Relaxed structures: BiOBr on MoS2

In the stack, the two sheets are strained by up to about 3% to share a cell.

The stack (Bi20Br20Mo17O20S34), relaxed in r2SCAN+rVV10:
111
Lattice="8.5589 0 0 -0.2943 17.5513 0 0 0 26.2104" pbc="T T F"
S 1.835 0.348 7.007
S 7.355 1.376 7.011
S 4.319 2.408 7.009
S 1.283 3.441 7.007
S 6.806 4.475 7.007
S 3.768 5.506 7.004
S 0.729 6.538 7.005
S 6.248 7.574 7.006
S 3.209 8.606 7.007
S 0.17 9.638 7.008
S 5.691 10.669 7.01
S 2.654 11.7 7.01
S 8.175 12.73 7.009
S 5.135 13.762 7.006
S 2.099 14.797 7.003
S 7.62 15.832 7
S 4.58 16.867 7.003
Mo 0.266 14.452 8.55
Mo 5.786 15.484 8.547
Mo 0.005 0 8.556
Mo 5.525 1.032 8.56
Mo 2.488 2.065 8.561
Mo 8.01 3.097 8.558
Mo 4.973 4.129 8.555
Mo 1.935 5.162 8.554
Mo 7.455 6.197 8.555
Mo 4.415 7.228 8.553
Mo 1.376 8.258 8.554
Mo 6.897 9.291 8.557
Mo 3.86 10.324 8.56
Mo 0.822 11.355 8.562
Mo 6.343 12.389 8.561
Mo 3.304 13.421 8.557
Mo 2.749 16.518 8.551
S 1.841 0.339 10.109
S 7.357 1.376 10.114
S 4.319 2.411 10.113
S 1.282 3.447 10.108
S 6.807 4.48 10.1
S 3.771 5.508 10.098
S 0.73 6.538 10.105
S 6.244 7.571 10.107
S 3.202 8.601 10.103
S 0.168 9.63 10.105
S 5.693 10.669 10.11
S 2.656 11.703 10.113
S 8.176 12.735 10.113
S 5.136 13.771 10.107
S 2.094 14.802 10.095
S 7.616 15.827 10.087
S 4.584 16.855 10.097
Br 4.586 0.179 13.508
Br 1.135 1.924 13.499
Br 6.236 3.673 13.506
Br 2.778 5.434 13.506
Br 7.894 7.192 13.497
Br 4.449 8.947 13.499
Br 0.993 10.706 13.5
Br 6.099 12.454 13.496
Br 2.65 14.203 13.511
Br 7.751 15.969 13.521
Bi 7.142 1.049 15.1
Bi 3.691 2.802 15.099
Bi 0.239 4.557 15.099
Bi 5.343 6.314 15.101
Bi 1.889 8.069 15.1
Bi 6.994 9.824 15.098
Bi 3.542 11.579 15.098
Bi 0.089 13.331 15.1
Bi 5.194 15.087 15.102
Bi 1.742 16.846 15.101
O 0.312 0.171 16.363
O 2.862 1.048 16.36
O 5.415 1.926 16.362
O 7.969 2.801 16.36
O 1.962 3.681 16.363
O 4.517 4.558 16.361
O 7.068 5.436 16.361
O 1.062 6.314 16.359
O 3.616 7.19 16.361
O 6.169 8.068 16.36
O 0.164 8.945 16.362
O 2.716 9.823 16.359
O 5.269 10.701 16.361
O 7.823 11.578 16.36
O 1.816 12.456 16.363
O 4.371 13.333 16.361
O 6.921 14.21 16.362
O 0.916 15.089 16.36
O 3.47 15.965 16.362
O 6.021 16.845 16.361
Bi 4.59 0.17 17.622
Bi 1.136 1.925 17.623
Bi 6.243 3.681 17.622
Bi 2.789 5.435 17.622
Bi 7.896 7.19 17.622
Bi 4.442 8.946 17.622
Bi 0.99 10.7 17.622
Bi 6.095 12.456 17.623
Bi 2.641 14.212 17.622
Bi 7.749 15.966 17.622
Br 7.142 1.047 19.223
Br 3.69 2.804 19.223
Br 0.237 4.558 19.223
Br 5.342 6.313 19.222
Br 1.889 8.069 19.223
Br 6.995 9.822 19.223
Br 3.542 11.579 19.223
Br 0.09 13.333 19.223
Br 5.195 15.088 19.222
Br 1.742 16.844 19.223
